Relaxed structures from a DFT study of the aqueous cleavage of the Si-N bond of Si(NH2)3-NHSiH3 (a cluster model of silicon nitride) by H3PO4 with H3O⁺; 3 further explicit waters, its parts already together

They can include metastable forms and fragments. Learned potentials proposed many of the starting structures.

The reactants' complex (22 H, 4 N, 8 O, 1 P and 2 Si atoms, charge +1, singlet), relaxed in B3LYP-D4 in a continuum of water:
37
pbc="F F F"
N 1.735 0.081 1.233
Si 1.975 1.386 0.003
N 3.417 1.333 -0.838
N 0.702 0.936 -1.199
N 1.673 2.842 0.789
Si 0.925 3.293 2.307
O -3.184 -0.573 1.756
P -1.716 -0.528 1.165
O -1.705 0.134 -0.199
O -1.373 -2.083 0.993
O -0.805 0.103 2.184
O -4.979 -1.254 -0.065
O 0.765 -1.563 -2.499
O 1.125 -2.395 0.037
O -1.934 -1.388 -2.425
H 2.46 0.086 1.962
H 0.785 0.133 1.718
H 3.589 0.686 -1.606
H 4.275 1.738 -0.47
H 0.926 0.079 -1.761
H 0.555 1.694 -1.879
H 1.945 3.656 0.228
H -0.534 3.515 2.167
H 1.565 4.551 2.756
H 1.165 2.209 3.284
H -3.882 -0.843 1.085
H -0.248 0.72 -0.771
H -0.456 -2.251 0.634
H -4.538 -1.223 -0.93
H 1.15 -1.868 -3.334
H -5.271 -2.175 0.029
H -0.224 -1.592 -2.606
H 1.736 -0.876 0.803
H 1.571 -3.247 0.163
H 1.088 -2.234 -0.941
H -1.926 -0.854 -1.588
H -2.353 -2.228 -2.184

The products' complex (22 H, 4 N, 8 O, 1 P and 2 Si atoms, charge +1, singlet), relaxed in B3LYP-D4 in a continuum of water:
37
pbc="F F F"
N -1.273 0.389 -1.915
Si 0.287 -0.243 -1.129
N 1.15 1.402 -1.696
N -0.59 -1.822 -0.581
N 1.24 -2.812 1.486
Si 2.912 -2.797 1.017
O -1.418 0.883 1.831
P 0.084 0.716 1.865
O 0.789 2.142 1.975
O 0.663 -0.175 2.91
O 0.555 0.205 0.423
O 0.022 3.599 -0.142
O -2.352 2.312 -0.205
O -2.983 -1.112 0.893
O 1.296 -1.168 -2.036
H -1.117 0.826 -2.833
H -1.737 1.131 -1.32
H 1.157 1.565 -2.71
H 2.134 1.399 -1.403
H 0.044 -2.322 0.091
H -0.794 -2.469 -1.35
H 0.882 -3.695 1.855
H 3.231 -1.441 0.514
H 3.108 -3.797 -0.062
H 3.869 -3.12 2.112
H 0.74 2.247 -1.252
H -1.48 -1.657 -0.068
H 0.531 2.772 1.243
H -1.989 -0.332 -2.066
H -0.938 3.381 -0.214
H 2.019 -0.768 -2.542
H -3.294 2.535 -0.174
H 0.966 -2.046 2.116
H -3.221 -1.724 1.604
H -2.458 -0.395 1.33
H -2.135 1.826 0.638
H 0.099 4.563 -0.205

An intermediate (22 H, 4 N, 8 O, 1 P and 2 Si atoms, charge +1, singlet), relaxed in B3LYP-D4 in a continuum of water:
37
pbc="F F F"
N -1.227 0.867 1.223
Si -0.782 0.223 -0.469
N -0.021 1.989 -0.827
N -1.43 -1.507 0.035
N -1.909 0.36 -1.741
Si -2.29 1.566 -2.946
O 2.342 -2.288 -0.89
P 2.071 -1.069 -0.068
O 0.744 -0.373 -0.613
O 3.196 0.012 -0.392
O 1.942 -1.246 1.427
O 2.398 2.285 0.785
O -0.062 -3.269 -1.824
O 1.134 0.924 2.747
O -0.245 -2.39 2.516
H -0.386 0.912 1.86
H -1.615 1.818 1.204
H 0.387 2.029 -1.768
H -0.658 2.791 -0.746
H -2.451 -1.577 0.098
H -1.11 -2.206 -0.666
H -2.515 -0.455 -1.85
H -2.68 2.851 -2.312
H -3.413 1.033 -3.747
H -1.123 1.839 -3.823
H 2.962 3.053 0.962
H 0.782 2.19 -0.2
H -1.056 -1.847 0.946
H -0.111 -4.22 -1.647
H 2.049 1.978 1.657
H 0.838 -2.996 -1.517
H -1.921 0.294 1.717
H -0.148 -3.353 2.56
H 1.169 0.872 3.714
H 1.502 0.069 2.393
H 0.618 -2.057 2.162
H 3.018 0.896 0.041

An intermediate (22 H, 4 N, 8 O, 1 P and 2 Si atoms, charge +1, singlet), relaxed in B3LYP-D4 in a continuum of water:
37
pbc="F F F"
N -0.886 0.437 -1.469
Si 0.51 -0.739 -0.876
N 1.783 0.728 -0.894
N -0.793 -2.163 -0.726
N 1.931 -1.964 -0.289
Si 2.222 -2.169 1.5
O -1.881 0.908 1.17
P -0.6 0.444 1.851
O 0.315 1.719 2.167
O -0.743 -0.331 3.117
O 0.236 -0.394 0.801
O 0.506 3.218 -0.056
O -2.195 3.344 0.046
O -3.375 -1.136 0.176
O 0.797 -1.11 -2.519
H -1.51 -0.019 -2.141
H -0.536 1.272 -1.947
H 2.517 0.64 -0.183
H 1.338 1.643 -0.694
H -0.546 -2.871 -0.028
H -0.912 -2.662 -1.614
H 2.818 -1.688 -0.735
H 1.003 -2.736 2.097
H 2.644 -0.873 2.054
H 3.333 -3.144 1.589
H 2.258 0.822 -1.796
H -1.736 -1.832 -0.435
H 0.443 2.328 1.388
H -1.464 0.76 -0.674
H -0.464 3.421 -0.112
H 1.659 -1.462 -2.775
H -2.539 3.995 0.675
H 1.755 -2.889 -0.705
H -3.755 -1.675 0.885
H -2.934 -0.378 0.634
H -2.163 2.486 0.543
H 0.965 4.071 -0.026

An intermediate (22 H, 4 N, 8 O, 1 P and 2 Si atoms, charge +1, singlet), relaxed in B3LYP-D4 in a continuum of water:
37
pbc="F F F"
N 0.269 1.671 2.287
Si -0.179 1.29 0.405
N 1.304 2.033 -0.084
N -0.531 0.749 -1.438
N -1.732 2.006 0.597
Si -3.122 2.197 -0.427
O -1.256 -1.05 2.886
P -0.798 -1.461 1.539
O -0.008 -0.354 0.765
O 0.2 -2.673 1.558
O -2.028 -1.86 0.648
O 1.029 -1.599 -2.187
O 3.325 0.113 0.594
O 2.321 -2.315 0.117
O -1.502 -2.504 -1.795
H 1.215 1.352 2.52
H 0.224 2.664 2.541
H 3.014 -2.991 0.176
H 1.447 2.267 -1.065
H -0.575 1.518 -2.115
H 0.206 0.1 -1.766
H -1.89 2.443 1.506
H -4.198 2.796 0.395
H -2.845 3.076 -1.593
H -3.57 0.888 -0.968
H 1.513 -1.82 -2.996
H 1.696 2.775 0.494
H -1.395 0.207 -1.542
H 2.649 0.777 0.298
H 1.579 -1.93 -1.437
H 4.121 0.312 0.078
H -0.362 1.167 2.921
H -1.813 -2.135 -0.314
H 2.755 -1.438 0.323
H -1.545 -3.463 -1.932
H -0.566 -2.246 -1.996
H 1.048 -2.562 1.005

An intermediate (22 H, 4 N, 8 O, 1 P and 2 Si atoms, charge +1, singlet), relaxed in B3LYP-D4 in a continuum of water:
37
pbc="F F F"
N 0.411 -1.937 2.052
Si 0.421 -0.508 0.718
N 1.425 -1.703 -0.449
N -0.852 0.452 1.808
N 1.841 0.223 1.465
Si 2.674 1.619 0.906
O -1.488 1.593 -1.91
P -0.09 1.018 -1.966
O 0.395 0.714 -0.502
O 0.929 2.157 -2.471
O 0.151 -0.161 -2.866
O -1.11 -2.454 -2.329
O -1.78 2.906 0.509
O -3.179 0.07 -0.469
O -1.099 -1.369 0.018
H 1.292 -2.463 2.076
H -0.334 -2.622 1.888
H 1.348 -1.39 -1.426
H 2.418 -1.668 -0.204
H -0.42 0.727 2.694
H -1.712 -0.054 2.046
H -2.686 0.667 -1.093
H 3.788 1.871 1.861
H 1.84 2.851 0.863
H 3.277 1.455 -0.444
H -0.529 -3.206 -2.52
H 1.151 -2.692 -0.441
H -1.149 1.337 1.349
H -1.107 3.601 0.571
H -0.647 -1.652 -2.696
H -1.685 2.542 -0.403
H 0.278 -1.589 3.009
H -1.048 -1.911 -0.84
H -3.81 -0.422 -1.016
H 2.21 -0.179 2.324
H -1.959 -0.829 -0.1
H 0.834 3.007 -2.01

An intermediate (22 H, 4 N, 8 O, 1 P and 2 Si atoms, charge +1, singlet), relaxed in B3LYP-D4 in a continuum of water:
37
pbc="F F F"
N -0.626 1.999 -1.225
Si 0.074 0.411 -0.249
N 0.582 1.673 1.171
N 1.809 0.836 -1.057
N -0.374 -0.686 -1.633
Si -2.04 -1.11 -1.954
O 0.898 -2.817 -0.768
P 1.353 -2.299 0.65
O 2.807 -2.51 0.893
O 0.524 -3.074 1.742
O 0.914 -0.817 0.714
O -2.233 2.509 1.724
O 3.997 -0.021 0.674
O -1.864 -2.09 1.933
O -1.438 0.142 0.52
H -0.297 2.914 -0.9
H -1.649 2.031 -1.166
H 1.29 2.374 0.929
H 0.957 1.148 1.966
H 2.593 0.596 -0.417
H 1.939 1.819 -1.319
H 0.124 -0.512 -2.509
H -2.545 -2.094 -0.971
H -2.059 -1.748 -3.298
H -2.964 0.051 -2.001
H -0.237 2.191 1.521
H 1.988 0.299 -1.911
H 3.676 -0.95 0.77
H -0.404 1.96 -2.226
H -2.665 2.495 2.593
H -1.748 -1.249 1.408
H -2.74 3.149 1.2
H 0.348 -2.067 -1.235
H -0.443 -2.756 1.823
H -2.521 -2.606 1.441
H 4.849 -0.094 0.218
H -1.876 0.906 0.949
